Relaxed point defects in Sb2AsSe2 (C2/m)

Each is one defect in a periodic cell, named by the atoms that it adds and removes. Nearby atoms may have rearranged, and its site needn't be the most stable one. Unless it was free, the lattice is the bulk crystal's, which may come from another functional.

One Sb vacancy (As10Sb19Se20, charge +1), relaxed in r2SCAN+rVV10:
49
Lattice="11.1444 0 -0.0704 5.5722 -10.0872 -0.0352 5.2625 0 -11.8627" pbc="T T T"
As 17.675 -8.128 -11.82
As 12.056 -6.119 -11.801
As 17.652 -3.985 -11.843
As 12.118 -1.999 -11.757
As 6.505 -0.007 -11.803
As 15.265 -7.747 -11.527
As 9.718 -2.351 -11.515
Sb 18.152 -6.044 -10.141
Sb 12.335 -8.125 -9.993
Sb 12.543 -4.093 -10.039
Sb 6.753 -1.976 -9.955
Sb 12.423 -0.012 -9.931
Se 15.505 -6.256 -9.565
Se 9.932 -3.834 -9.517
Se 9.851 -8.085 -9.188
Se 15.405 -2.02 -9.233
Se 9.903 -0.013 -9.135
Sb 4.146 -0.023 -7.27
Sb 15.251 -8.108 -7.24
Sb 9.695 -2.01 -7.19
Sb 9.748 -6.163 -7.065
Se 12.26 -5.937 -7.13
Sb 15.315 -3.969 -7.084
Se 17.815 -8.022 -6.962
Se 6.699 -4.141 -7.048
Se 12.26 -2.069 -6.93
Se 6.686 -0.021 -6.89
Se 15.252 -10.067 -5.161
Se 9.641 -8.006 -5.112
Se 15.227 -6.028 -5.06
Se 4.069 -2.084 -5.08
Se 9.642 -4.046 -5.024
Sb 17.851 -10.068 -4.857
Sb 6.649 -5.989 -4.819
Sb 12.202 -4.04 -4.807
Sb 12.198 -8.156 -4.625
Sb 6.642 -1.878 -4.563
Se 12.118 -1.997 -2.865
Se 11.754 -10.066 -2.829
Se 6.585 -8.095 -2.819
Se 12.091 -6.1 -2.747
Se 6.53 -3.991 -2.719
Sb 15.23 -8.128 -2.121
Sb 9.634 -1.971 -2.055
Sb 9.628 -6.058 -1.799
Sb 4.061 -4.018 -1.795
As 15.522 -10.084 -0.274
As 4.362 -6.155 -0.22
As 9.958 -3.924 -0.218

One Sb vacancy (As10Sb19Se20, charge -1), relaxed in r2SCAN+rVV10:
49
Lattice="11.1444 0 -0.0704 5.5722 -10.0872 -0.0352 5.2625 0 -11.8627" pbc="T T T"
As 17.556 -8.104 -11.781
As 12.072 -6.032 -11.778
As 17.606 -4.05 -11.83
As 12.034 -1.998 -11.75
As 6.476 -0.008 -11.831
Sb 12.405 -8.117 -10.045
Sb 17.907 -6.053 -10.021
Sb 6.787 -2 -10.018
Sb 12.402 0 -9.954
Sb 12.345 -4.062 -9.939
Se 9.899 -8.069 -9.215
Se 15.394 -6.085 -9.237
Se 9.847 -4.002 -9.197
Se 15.444 -2.022 -9.239
Se 9.905 -0.021 -9.128
Sb 15.29 -8.063 -7.215
Sb 9.759 -6.096 -7.221
Sb 15.326 -4.025 -7.231
Sb 4.161 -0.023 -7.16
Sb 9.724 -2.036 -7.147
Se 17.863 -8.063 -6.967
Se 12.304 -6.011 -7.027
Se 6.738 -4.099 -6.986
Se 12.292 -2.042 -6.891
Se 6.731 -0.014 -6.929
Se 15.277 -10.074 -5.055
Se 9.668 -8.085 -5.086
Se 15.263 -6.031 -5.088
Se 9.698 -4.054 -5.032
Se 4.116 -2.007 -5.036
Sb 17.844 -10.066 -4.808
Sb 6.684 -6.006 -4.787
Sb 12.255 -4.055 -4.789
Sb 12.212 -8.189 -4.668
Sb 6.69 -1.891 -4.665
Se 6.559 -8.061 -2.762
Se 12.099 -6.12 -2.779
Se 6.56 -3.991 -2.758
Se 12.155 -2.02 -2.802
Se 6.415 -0.016 -2.824
Sb 15.204 -8.039 -2.032
Sb 9.653 -2.016 -2.02
Sb 9.61 -6.188 -1.916
Sb 4.09 -3.904 -1.875
As 15.495 -10.078 -0.245
As 9.919 -4.051 -0.22
As 9.897 -8.193 -0.124
As 4.376 -6.024 -0.148
As 4.409 -1.87 -0.122

One Sb vacancy (As10Sb19Se20, charge -3), loosely relaxed in r2SCAN+rVV10:
49
Lattice="11.1444 0 -0.0704 5.5722 -10.0872 -0.0352 5.2625 0 -11.8627" pbc="T T T"
As 17.627 -8.069 -11.8
As 12.05 -2.005 -11.765
As 12.037 -10.082 -11.672
As 12.026 -6.076 -11.741
As 17.627 -3.995 -11.717
Sb 17.898 -10.078 -9.985
Sb 17.875 -6.055 -9.973
Sb 12.293 -4.028 -9.977
Sb 12.206 -8.063 -9.859
Sb 6.642 -2.002 -9.809
Se 15.39 -10.073 -9.217
Se 15.395 -6.065 -9.185
Se 9.816 -4.034 -9.156
Se 9.773 -8.171 -9.061
Se 15.312 -1.93 -9.138
Sb 15.23 -3.824 -7.256
Sb 15.282 -8.102 -7.169
Sb 9.682 -6.262 -7.189
Sb 9.71 -1.995 -7.148
Se 17.874 -8.115 -7.001
Se 12.245 -6.077 -6.961
Se 6.653 -4.042 -6.957
Se 12.305 -1.978 -6.993
Se 6.831 -0.021 -6.86
Se 9.789 -0.01 -5.057
Sb 12.234 -8.214 -4.98
Se 9.678 -8.066 -4.985
Se 15.262 -6.088 -5.016
Se 9.695 -3.992 -4.993
Se 4.107 -2.007 -5.027
Sb 6.645 -1.928 -4.932
Sb 12.392 -0.003 -4.949
Sb 6.652 -6.023 -4.696
Sb 12.243 -4.07 -4.739
Se 6.618 -8.101 -2.779
Se 12.211 -6.014 -2.809
Se 12.189 -2.007 -2.804
Se 6.597 -0.029 -2.815
Se 6.574 -4.084 -2.73
Sb 15.26 -8.084 -2.064
Sb 9.717 -6.035 -2.073
Sb 9.693 -10.083 -2.046
Sb 4.094 -4.046 -1.964
Sb 9.699 -2.029 -2.01
As 9.951 -8.05 -0.26
As 15.515 -10.084 -0.248
As 4.354 -6.071 -0.175
As 9.944 -4.038 -0.198
As 4.37 -2.003 -0.184

One Sb vacancy (As10Sb19Se20, charge -2, atomic moments summing to 0.5 μB), loosely relaxed in r2SCAN+rVV10:
49
Lattice="11.1444 0 -0.0704 5.5722 -10.0872 -0.0352 5.2625 0 -11.8627" pbc="T T T"
As 12.123 -5.977 -11.844
As 17.641 -4.074 -11.809
As 17.504 -8.063 -11.739
As 12.038 -2.009 -11.748
Sb 12.959 -8.091 -10.382
Sb 17.934 -10.075 -9.992
Sb 17.898 -6.069 -9.958
Sb 6.862 -1.998 -10.038
Sb 12.371 -4.046 -9.946
Se 10.035 -8.082 -9.21
Se 15.411 -6.049 -9.184
Se 9.87 -4.025 -9.193
Se 15.511 -1.998 -9.235
Se 9.894 -0.028 -9.11
Sb 9.754 -10.009 -7.311
Sb 9.745 -6.184 -7.324
Sb 15.261 -8.062 -7.191
Sb 15.309 -3.958 -7.157
Sb 9.686 -2.082 -7.103
Se 17.834 -8.062 -6.954
Se 12.287 -6.014 -6.973
Se 6.726 -4.059 -6.905
Se 12.259 -2.041 -6.894
Se 6.732 -0.007 -6.871
Se 15.245 -10.077 -5.052
Se 9.633 -8.066 -5.108
Se 15.244 -6.026 -5.078
Se 9.647 -4.023 -5.024
Se 4.073 -2.024 -5.002
Sb 6.673 -5.973 -4.788
Sb 12.204 -4.092 -4.819
Sb 12.251 0.001 -4.771
Sb 12.166 -8.185 -4.622
Sb 6.625 -1.849 -4.607
Se 11.818 -10.072 -2.789
Se 6.544 -8.071 -2.771
Se 12.016 -6.093 -2.766
Se 12.12 -2.032 -2.804
Se 6.515 -4.007 -2.748
Sb 15.215 -8.069 -1.98
Sb 9.641 -1.981 -1.952
Sb 9.529 -6.068 -1.881
Sb 4.041 -4.042 -1.873
As 9.847 -8.298 -0.414
As 15.555 -10.06 -0.169
As 9.944 -3.999 -0.157
As 4.396 -1.982 -0.2
As 4.425 -6.089 -0.086
As 1.286 -0.062 -0.054

One As vacancy (As9Sb20Se20, charge +1), relaxed in r2SCAN+rVV10:
49
Lattice="11.1444 0 -0.0704 5.5722 -10.0872 -0.0352 5.2625 0 -11.8627" pbc="T T T"
As 17.474 -3.906 -11.909
As 17.619 -7.98 -11.835
As 12.017 -1.922 -11.82
As 12.09 -5.99 -11.576
Sb 6.213 -1.486 -10.532
Sb 17.948 -10.009 -10.057
Sb 17.879 -5.907 -10.07
Sb 12.302 -3.85 -9.956
Sb 12.414 -7.685 -9.475
Se 15.428 -10.058 -9.225
Se 9.881 -8.23 -9.214
Se 9.763 -3.941 -9.241
Se 15.416 -6.056 -9.141
Se 15.336 -2.119 -9.102
Se 12.279 -6.09 -7.263
Sb 9.651 -6.018 -7.258
Sb 9.739 -1.975 -7.266
Sb 15.358 -8.157 -7.176
Sb 15.317 -4.147 -7.075
Sb 4.149 -0.046 -7.121
Se 17.915 -8.092 -6.96
Se 12.3 -2.025 -6.955
Se 6.724 -0.109 -6.881
Se 6.732 -4.08 -6.839
Se 9.733 -4.133 -5.163
Se 9.754 -8.025 -5.1
Se 9.732 -0.01 -5.029
Sb 17.869 -10.08 -4.855
Se 15.309 -6.124 -4.949
Se 4.161 -2.046 -4.893
Sb 12.308 -8.145 -4.806
Sb 6.733 -2.095 -4.776
Sb 6.733 -6.089 -4.659
Sb 12.265 -3.96 -4.705
Se 12.218 -10.04 -2.845
Se 12.176 -6.065 -2.814
Se 12.077 -2.041 -2.816
Se 6.699 -8.169 -2.681
Se 6.596 -4.102 -2.716
Sb 9.711 -10.076 -2.113
Sb 9.661 -6.151 -2.093
Sb 9.498 -2.087 -2.008
Sb 4.1 -4.104 -1.909
Sb 15.407 -8.204 -1.849
As 9.934 -8.106 -0.252
As 9.81 -4.135 -0.301
As 4.332 -1.972 -0.24
As 4.406 -6.103 -0.052
As 9.989 -0.291 -0.11

One As vacancy (As9Sb20Se20, charge -1), loosely relaxed in r2SCAN+rVV10:
49
Lattice="11.1444 0 -0.0704 5.5722 -10.0872 -0.0352 5.2625 0 -11.8627" pbc="T T T"
As 17.573 -8.141 -11.843
As 17.679 -3.938 -11.786
As 12.011 -2.128 -11.831
As 12.022 -6.165 -11.748
Sb 6.223 -0.691 -11.082
Sb 18.019 -6.039 -10.155
Sb 12.411 -0.09 -10.07
Sb 12.387 -4.104 -10.009
Sb 12.326 -8.099 -9.854
Se 15.842 -1.855 -9.301
Se 15.542 -6.058 -9.214
Se 9.883 -0.072 -9.173
Se 9.909 -4.07 -9.131
Se 9.846 -8.035 -9.047
Sb 15.361 -8.123 -7.3
Sb 15.498 -4.079 -7.24
Sb 9.781 -2.032 -7.16
Sb 4.209 -0.054 -7.189
Sb 9.744 -6.049 -7.091
Se 17.916 -8.106 -6.97
Se 12.348 -2.067 -6.887
Se 12.324 -6.056 -6.835
Se 6.876 -4.055 -6.811
Se 6.769 -0.006 -6.823
Se 15.292 -5.975 -5.173
Se 15.293 -10.073 -5.105
Se 9.716 -8.103 -4.998
Se 4.136 -2.067 -4.974
Sb 17.86 -10.06 -4.861
Se 9.727 -4.01 -4.939
Sb 12.287 -8.077 -4.777
Sb 12.297 -4.023 -4.679
Sb 6.723 -5.998 -4.65
Sb 6.681 -2.049 -4.633
Se 12.1 -6.092 -2.751
Se 12.071 -1.944 -2.77
Se 6.504 -8.116 -2.722
Se 6.432 -4.101 -2.704
Se 6.533 -0.036 -2.693
Sb 9.549 -2.136 -2.058
Sb 15.155 -8.112 -2.018
Sb 9.584 -6.135 -2.007
Sb 4.048 -0.08 -1.926
Sb 3.767 -4.109 -1.746
As 10.001 -4.11 -0.261
As 9.7 -0.105 -0.26
As 9.874 -8.141 -0.178
As 4.309 -6.159 -0.083
As 4.306 -2.054 -0.067

One Se vacancy (As10Sb20Se19, charge +2), relaxed in r2SCAN+rVV10:
49
Lattice="11.1444 0 -0.0704 5.5722 -10.0872 -0.0352 5.2625 0 -11.8627" pbc="T T T"
As 12.041 -6.049 -11.855
As 17.622 -4.051 -11.862
As 17.583 -8.125 -11.848
As 11.987 -1.927 -11.834
As 6.542 0.001 -11.549
Sb 17.972 -6.063 -10.089
Sb 12.446 -4.008 -10.119
Sb 17.914 -10.084 -10.002
Sb 12.424 -7.924 -9.916
Sb 6.86 -2.149 -9.887
Se 15.438 -10.077 -9.194
Se 9.89 -8.061 -9.208
Se 15.488 -6.002 -9.166
Se 9.988 -4.082 -9.161
Se 15.483 -2.038 -9.246
Sb 15.329 -8.082 -7.201
Sb 9.703 -6.075 -7.216
Sb 15.277 -4.015 -7.223
Sb 9.765 -2.031 -7.184
Sb 4.182 -0.008 -7.201
Se 17.89 -8.07 -6.968
Se 6.747 -0.021 -7.002
Se 12.302 -6.117 -6.893
Se 12.332 -2.037 -6.925
Se 6.754 -3.968 -6.829
Se 9.723 -8.117 -5.059
Se 15.287 -6.025 -5.059
Se 9.734 -0.007 -5.083
Se 9.708 -4.043 -5.038
Se 4.115 -1.957 -5
Sb 12.26 -7.946 -4.943
Sb 6.67 -2.109 -4.909
Sb 12.3 0 -4.893
Sb 12.268 -3.977 -4.698
Sb 6.696 -6.103 -4.632
Se 6.512 -8.106 -2.778
Se 12.121 -6.078 -2.823
Se 6.563 -4.029 -2.77
Se 12.118 -1.998 -2.806
Sb 15.16 -8.063 -2.057
Sb 9.62 -6.072 -2.014
Sb 4.05 -4.022 -1.997
Sb 9.622 -2.015 -2.026
Sb 3.398 -0.006 -1.469
As 15.601 -10.083 -0.299
As 4.339 -6.039 -0.197
As 9.928 -4.032 -0.234
As 9.874 -7.972 -0.077
As 4.305 -2.118 -0.05

One interstitial Sb atom (As10Sb21Se20, charge +1), loosely relaxed in r2SCAN+rVV10:
51
Lattice="11.1444 0 -0.0704 5.5722 -10.0872 -0.0352 5.2625 0 -11.8627" pbc="T T T"
As 17.558 -8.198 -11.922
As 11.968 -6.042 -11.695
As 11.963 -2.049 -11.698
Sb 17.933 -6.114 -10.241
Sb 6.814 -1.938 -10.235
Sb 12.27 -0.007 -9.956
Sb 12.262 -8.072 -9.946
Sb 12.275 -4.041 -9.882
Se 15.379 -1.676 -9.509
Se 15.367 -6.343 -9.329
Se 9.759 -8.055 -9.126
Se 9.784 -4.058 -9.091
Se 9.792 -0.044 -9.107
Sb 16.423 -3.991 -8.425
Sb 9.698 -10.039 -7.233
Sb 15.29 -8.194 -7.226
Sb 9.696 -6.044 -7.101
Sb 9.685 -2.109 -7.072
Se 17.849 -8.066 -6.909
Se 12.268 -6.146 -6.924
Se 12.265 -1.996 -6.89
Se 6.693 -0.066 -6.864
Se 7.078 -4.069 -6.494
Sb 14.49 -4.052 -6.354
Se 9.673 -8.146 -5.029
Se 9.632 -4.068 -4.955
Se 9.659 -0.017 -4.968
Sb 17.808 -10.062 -4.862
Se 15.332 -6.063 -4.884
Sb 12.248 -8.141 -4.837
Se 4.153 -2.007 -4.835
Sb 6.758 -2.023 -4.609
Sb 6.783 -6.067 -4.54
Sb 12.128 -4.052 -4.408
Se 12.072 -10.078 -2.728
Se 6.452 -8.117 -2.712
Se 12.003 -6.173 -2.713
Se 12.072 -1.975 -2.697
Se 6.568 -4.032 -2.632
Sb 15.089 -8.059 -2.068
Sb 3.979 -0.021 -1.962
Sb 9.482 -6.102 -1.901
Sb 4.022 -4.059 -1.942
Sb 9.545 -1.987 -1.944
As 15.454 -10.034 -0.238
As 9.863 -8.14 -0.165
As 4.28 -6.072 -0.163
As 9.869 -4.042 -0.18
As 4.278 -2.025 -0.164
As 6.739 -9.943 -0.05
As 12.297 -4.064 -0.144

One interstitial Sb atom (As10Sb21Se20, charge +3), relaxed in r2SCAN+rVV10:
51
Lattice="11.1444 0 -0.0704 5.5722 -10.0872 -0.0352 5.2625 0 -11.8627" pbc="T T T"
As 17.596 -8.087 -11.739
As 17.563 -4.049 -11.727
As 6.419 -0.053 -11.724
Sb 12.94 -4.125 -11.042
Sb 12.281 -8.065 -10.05
Sb 17.915 -6.056 -9.956
Sb 6.748 -2.023 -9.886
Sb 12.289 -0.036 -9.926
Se 15.363 -10.085 -9.175
Se 9.782 -8.086 -9.206
Se 15.437 -6.003 -9.121
Se 15.428 -2.047 -9.113
Se 10.131 -4.022 -9.035
Sb 12.622 -3.984 -8.205
Sb 15.276 -8.028 -7.25
Sb 9.631 -6.109 -7.181
Sb 4.128 -0.002 -7.168
Sb 9.601 -1.952 -7.052
Se 12.224 -6.279 -6.958
Sb 15.459 -4.023 -6.98
Se 12.262 -10.065 -6.896
Se 17.828 -8.083 -6.931
Se 6.883 -4.07 -6.762
Se 12.184 -1.792 -6.692
Se 15.158 -10.053 -5.004
Se 9.67 -8.045 -4.974
Se 15.269 -6.044 -5.006
Se 9.732 -4.068 -5.019
Se 4.117 -1.981 -4.937
Sb 17.729 -9.887 -4.703
Sb 12.223 -8.189 -4.661
Sb 6.688 -6.049 -4.668
Sb 6.688 -1.996 -4.706
Sb 12.26 -3.967 -4.502
Se 12.034 -10.075 -2.747
Se 12.13 -6.062 -2.73
Se 6.53 -4.027 -2.744
Se 12.095 -1.983 -2.698
Se 6.41 -8.049 -2.63
Sb 9.599 -6.227 -2.169
Sb 9.548 -1.864 -2.138
Sb 4.019 -4.038 -2.013
Sb 9.501 -10.067 -1.936
Sb 14.989 -8.069 -1.893
As 9.957 -4.046 -0.573
As 6.702 -6.347 -0.299
As 9.906 -8.056 -0.173
As 4.339 -2.059 -0.186
As 9.866 -0.039 -0.152
As 4.29 -5.992 -0.136
As 6.75 -1.809 -0.14

One interstitial Sb atom (As10Sb21Se20, charge +5), loosely relaxed in r2SCAN+rVV10:
51
Lattice="11.1444 0 -0.0704 5.5722 -10.0872 -0.0352 5.2625 0 -11.8627" pbc="T T T"
As 12.031 -9.874 -11.851
As 17.611 -8.153 -11.846
As 12.002 -5.978 -11.589
As 11.922 -2.015 -11.55
Sb 7.326 -1.969 -10.448
Sb 18.001 -6.064 -10.199
Sb 14.572 -3.766 -10.242
Sb 17.778 -10.033 -9.875
Sb 12.222 -8.066 -9.841
Sb 11.673 -4.024 -9.733
Se 15.503 -5.963 -9.251
Se 15.287 -10.078 -9.085
Se 9.699 -8.06 -9.135
Se 9.181 -3.97 -9.012
Se 16.059 -2.077 -9.05
Sb 9.665 -10.031 -7.152
Sb 9.602 -6.109 -7.058
Sb 9.59 -2.015 -7.053
Sb 15.253 -8.186 -7.029
Se 17.797 -8.008 -7.012
Se 12.174 -6.055 -7.035
Se 12.184 -2.086 -7.008
Se 6.65 -0.047 -6.963
Sb 15.307 -4.076 -6.764
Se 6.702 -4.098 -6.7
Se 15.275 -10.004 -5.006
Se 9.677 -8.136 -5.001
Sb 17.875 -10.028 -4.876
Sb 12.273 -8.144 -4.856
Se 15.298 -6.065 -4.885
Se 9.665 -4.054 -4.949
Sb 12.227 -4.042 -4.93
Se 4.161 -2.029 -4.884
Sb 6.752 -6.041 -4.651
Sb 6.755 -2.069 -4.666
Se 12.17 -6.158 -2.898
Se 12.21 -1.959 -2.923
Se 12.163 -10.077 -2.798
Se 6.598 -8.136 -2.743
Se 6.696 -4.031 -2.679
Sb 9.673 -6.26 -2.194
Sb 9.732 -1.837 -2.181
Sb 9.644 -10.041 -2.052
Sb 4.122 -4.101 -2.063
Sb 15.235 -8.104 -1.961
As 10.327 -4.033 -0.732
As 4.339 -2.03 -0.308
As 9.92 -8.085 -0.219
As 4.363 -6.063 -0.163
As 12.669 -4.108 -0.215
As 9.953 -0.057 -0.152

One interstitial Sb atom (As10Sb21Se20, charge -1), loosely relaxed in r2SCAN+rVV10:
51
Lattice="11.1444 0 -0.0704 5.5722 -10.0872 -0.0352 5.2625 0 -11.8627" pbc="T T T"
As 6.512 -0.119 -11.869
As 12.174 -5.963 -11.818
As 17.631 -4.085 -11.684
As 12.036 -2.034 -11.69
As 17.425 -8.034 -11.612
Sb 12.918 -8.111 -10.383
Se 8.885 -7.473 -10.433
Sb 12.23 -4.035 -9.873
Sb 6.687 -1.99 -9.906
Sb 12.234 -0.007 -9.865
Sb 17.626 -6.04 -9.755
Se 9.743 -4.121 -9.059
Se 15.343 -2 -9.11
Se 9.74 -0.06 -9.058
Se 15.061 -5.984 -9.038
Sb 10.554 -8.202 -8.678
Sb 15.176 -8.138 -7.057
Sb 15.275 -4.035 -7.131
Sb 9.689 -2.053 -7.07
Se 17.825 -8.132 -6.982
Sb 9.728 -6.038 -6.96
Se 12.275 -2.073 -6.979
Se 6.716 -4.02 -6.897
Sb 3.984 -0.115 -6.892
Se 12.314 -6.007 -6.704
Se 6.756 -0.052 -6.7
Se 15.355 -6.081 -5.029
Se 9.782 -0.025 -4.996
Se 9.761 -8.15 -4.894
Sb 6.803 -6.065 -4.856
Sb 12.425 -0.052 -4.927
Sb 12.39 -8.127 -4.768
Se 9.797 -3.959 -4.84
Se 4.3 -2.054 -4.715
Sb 12.355 -4.074 -4.633
Sb 6.894 -1.984 -4.605
Se 6.749 -8.123 -2.887
Se 12.279 -10.083 -2.699
Se 12.202 -6.071 -2.691
Se 6.675 -4.109 -2.741
Se 12.283 -1.983 -2.706
Sb 15.384 -8.152 -2.293
Sb 4.17 -3.862 -2.189
Sb 4.126 -0.06 -2.12
Sb 9.657 -5.973 -2.03
Sb 9.75 -2.062 -2.031
As 4.544 -6.088 -0.466
As 15.537 -10.065 -0.354
As 9.826 -8.107 -0.388
As 9.95 -4.028 -0.161
As 4.367 -2.018 -0.228

One interstitial Sb atom (As10Sb21Se20, charge -3), relaxed in r2SCAN+rVV10:
51
Lattice="11.1444 0 -0.0704 5.5722 -10.0872 -0.0352 5.2625 0 -11.8627" pbc="T T T"
As 12.194 -6.024 -11.885
Sb 18.386 -6.033 -10.515
Sb 7.166 -1.955 -10.43
Sb 18.148 -10.056 -10.219
Sb 12.561 -8.077 -10.17
Sb 12.706 -4.005 -10.155
Se 15.461 -1.719 -9.559
Se 9.935 -8.023 -9.295
Se 15.323 -6.351 -9.325
Se 9.985 -0.068 -9.278
Se 10.049 -4.052 -9.228
Sb 16.6 -4.075 -8.65
Sb 9.776 -10.046 -7.466
Sb 15.341 -8.225 -7.414
Sb 9.765 -2.13 -7.255
Sb 9.742 -6.058 -7.238
Se 17.877 -8.046 -6.935
Se 12.289 -6.172 -6.935
Se 12.306 -1.922 -6.9
Se 6.737 -0.054 -6.914
Se 7.132 -4.048 -6.569
Sb 14.587 -4.048 -6.583
Se 9.658 -8.083 -5.126
Se 15.323 -6.031 -5.051
Se 9.715 -4.047 -5.111
Se 4.169 -2.003 -5.017
Se 9.629 -0.064 -5.016
Sb 17.743 -10.028 -4.791
Sb 12.208 -8.066 -4.781
Sb 6.753 -1.978 -4.643
Sb 6.754 -6.017 -4.547
Sb 12.21 -4.008 -4.48
Se 11.981 -6.106 -2.773
Se 11.957 -10.083 -2.745
Se 6.307 -8.046 -2.709
Se 6.453 -4.001 -2.677
Se 12.017 -1.991 -2.723
Sb 14.829 -8.073 -1.977
Sb 3.771 -4.029 -1.886
Sb 3.781 -0.017 -1.887
Sb 9.257 -6.065 -1.777
Sb 9.336 -2.023 -1.836
As 12.447 -4.005 -0.306
As 15.433 -10.083 -0.199
As 6.826 -9.988 -0.191
As 12.376 -8.094 -0.187
As 4.288 -6.056 -0.161
As 9.845 -8.117 -0.143
As 9.89 -4.049 -0.11
As 4.307 -2.03 -0.134
As 6.926 -1.99 -0.049

One interstitial As atom (As11Sb20Se20, charge +1), relaxed in r2SCAN+rVV10:
51
Lattice="11.1444 0 -0.0704 5.5722 -10.0872 -0.0352 5.2625 0 -11.8627" pbc="T T T"
As 17.617 -4.094 -11.857
As 9.599 -5.997 -11.826
As 11.992 -2.026 -11.796
As 17.743 -8.082 -11.656
As 12.033 -6.1 -11.59
As 11.66 -9.961 -11.373
Sb 6.889 -2.13 -9.991
Sb 17.941 -5.999 -9.926
Sb 12.312 -3.956 -9.927
Sb 12.399 -0.108 -9.934
Sb 12.218 -7.924 -9.573
Se 15.387 -6.079 -9.243
Se 9.787 -4.062 -9.161
Se 15.546 -2.073 -9.157
Se 9.863 -0.018 -9.196
Se 9.711 -8.048 -9.018
Sb 15.254 -4.111 -7.272
Sb 15.307 -8.12 -7.221
Sb 9.695 -2.017 -7.2
Sb 9.681 -6.042 -7.099
Se 17.869 -8.099 -7.01
Se 12.252 -6.063 -7.023
Sb 4.141 -0.096 -7.006
Se 6.69 -4.123 -6.903
Se 12.281 -2.066 -6.949
Se 6.721 -0.063 -6.856
Se 15.273 -6.089 -5.091
Se 9.723 -0.056 -5.125
Se 9.741 -8.121 -4.98
Se 4.16 -2.058 -4.953
Se 9.728 -3.993 -4.938
Sb 12.304 -0.102 -4.922
Sb 12.33 -8.156 -4.816
Sb 6.678 -5.969 -4.84
Sb 12.288 -4.057 -4.758
Sb 6.75 -2.04 -4.692
Se 6.018 -8.246 -2.916
Se 12.142 -6.075 -2.821
Se 12.252 -2.018 -2.808
Se 6.906 -0.046 -2.843
Se 6.574 -4.089 -2.732
Sb 9.723 -2.088 -2.134
Sb 4.208 -0.052 -2.122
Sb 9.667 -6.068 -2.023
Sb 4.066 -4.11 -1.904
Sb 14.687 -8.039 -1.661
As 7.583 -8.747 -1.215
As 10.103 -8.119 -0.31
As 9.924 -4.031 -0.238
As 4.298 -1.997 -0.209
As 9.675 -0.147 -0.19

One interstitial As atom (As11Sb20Se20, charge +3), loosely relaxed in r2SCAN+rVV10:
51
Lattice="11.1444 0 -0.0704 5.5722 -10.0872 -0.0352 5.2625 0 -11.8627" pbc="T T T"
As 17.616 -8.098 -11.733
As 17.577 -4.056 -11.732
As 6.442 -0.058 -11.719
Sb 12.967 -4.155 -10.882
Sb 12.322 -8.069 -10.049
Sb 17.924 -6.061 -9.952
Sb 6.747 -2.037 -9.886
Sb 12.322 -0.045 -9.918
Se 9.82 -8.07 -9.204
Se 15.441 -6.001 -9.136
Se 15.417 -2.062 -9.136
Se 9.814 -0.004 -9.141
Se 10.184 -3.996 -9.048
As 12.443 -3.973 -8.174
Sb 15.27 -8.023 -7.259
Sb 9.637 -6.119 -7.168
Sb 4.125 -0.007 -7.199
Sb 9.613 -1.921 -7.062
Se 12.249 -6.131 -6.979
Sb 15.316 -4.02 -7.028
Se 12.26 -10.064 -6.916
Se 17.822 -8.085 -6.931
Se 6.74 -4.059 -6.806
Se 12.204 -1.86 -6.698
Se 15.147 -10.058 -5.033
Se 9.676 -8.028 -5.03
Se 15.252 -6.042 -5.024
Se 9.695 -4.07 -5.011
Se 4.098 -1.987 -4.967
Sb 6.672 -2.024 -4.753
Sb 17.718 -9.918 -4.708
Sb 12.224 -8.19 -4.675
Sb 6.671 -6.031 -4.695
Sb 12.225 -3.978 -4.504
Se 12.044 -10.075 -2.783
Se 6.536 -4.019 -2.758
Se 12.126 -6.085 -2.729
Se 12.074 -1.985 -2.694
Se 6.45 -8.038 -2.637
Sb 9.599 -6.217 -2.129
Sb 9.529 -1.873 -2.081
Sb 4.038 -4.029 -2.002
Sb 9.525 -10.065 -1.929
Sb 15.031 -8.068 -1.894
As 9.96 -4.05 -0.516
As 6.742 -6.323 -0.278
As 9.924 -8.065 -0.151
As 4.379 -2.051 -0.177
As 4.321 -5.995 -0.14
As 6.8 -1.86 -0.09
As 9.888 -0.02 -0.129

One interstitial As atom (As11Sb20Se20, charge -1), loosely relaxed in r2SCAN+rVV10:
51
Lattice="11.1444 0 -0.0704 5.5722 -10.0872 -0.0352 5.2625 0 -11.8627" pbc="T T T"
As 12.047 -6.026 -11.785
As 6.465 -0.061 -11.795
As 17.629 -4.087 -11.74
As 12.05 -2.045 -11.698
As 17.433 -8.08 -11.637
Sb 12.702 -8.096 -10.188
Se 8.889 -7.883 -10.212
Sb 12.278 -4.068 -9.921
Sb 6.732 -2.015 -9.942
Sb 12.235 -0.014 -9.852
Sb 17.735 -6.068 -9.816
Se 15.174 -5.996 -9.088
Se 9.797 -4.122 -9.085
Se 15.399 -1.976 -9.136
Se 9.706 -0.072 -9.071
As 10.511 -8.108 -8.616
Sb 15.245 -8.092 -7.157
Sb 15.312 -4.027 -7.133
Sb 9.73 -2.047 -7.105
Se 17.846 -8.092 -7.014
Sb 9.796 -6.031 -6.987
Sb 4.134 -0.054 -7.018
Se 6.756 -4.041 -6.903
Se 12.311 -2.072 -6.93
Se 12.374 -6.01 -6.746
Se 6.755 -0.056 -6.733
Se 15.36 -6.048 -5.046
Se 9.804 -0.022 -5.012
Se 9.804 -8.111 -4.897
Se 9.806 -4.009 -4.872
Se 4.292 -2.026 -4.863
Sb 12.391 -0.018 -4.854
Sb 6.791 -6.021 -4.807
Sb 12.38 -8.086 -4.7
Sb 12.373 -4.041 -4.665
Sb 6.855 -1.995 -4.658
Se 6.678 -8.087 -2.82
Se 12.205 -6.072 -2.685
Se 6.668 -4.094 -2.746
Se 12.288 -1.967 -2.741
Se 6.679 -0.011 -2.669
Sb 15.317 -8.085 -2.195
Sb 4.17 -3.989 -2.1
Sb 9.745 -2.073 -2.089
Sb 9.661 -6.021 -2.009
Sb 4.119 -0.064 -2.038
As 9.816 -8.111 -0.292
As 4.376 -6.063 -0.322
As 9.922 -0.013 -0.319
As 9.949 -4.022 -0.204
As 4.382 -2.064 -0.211
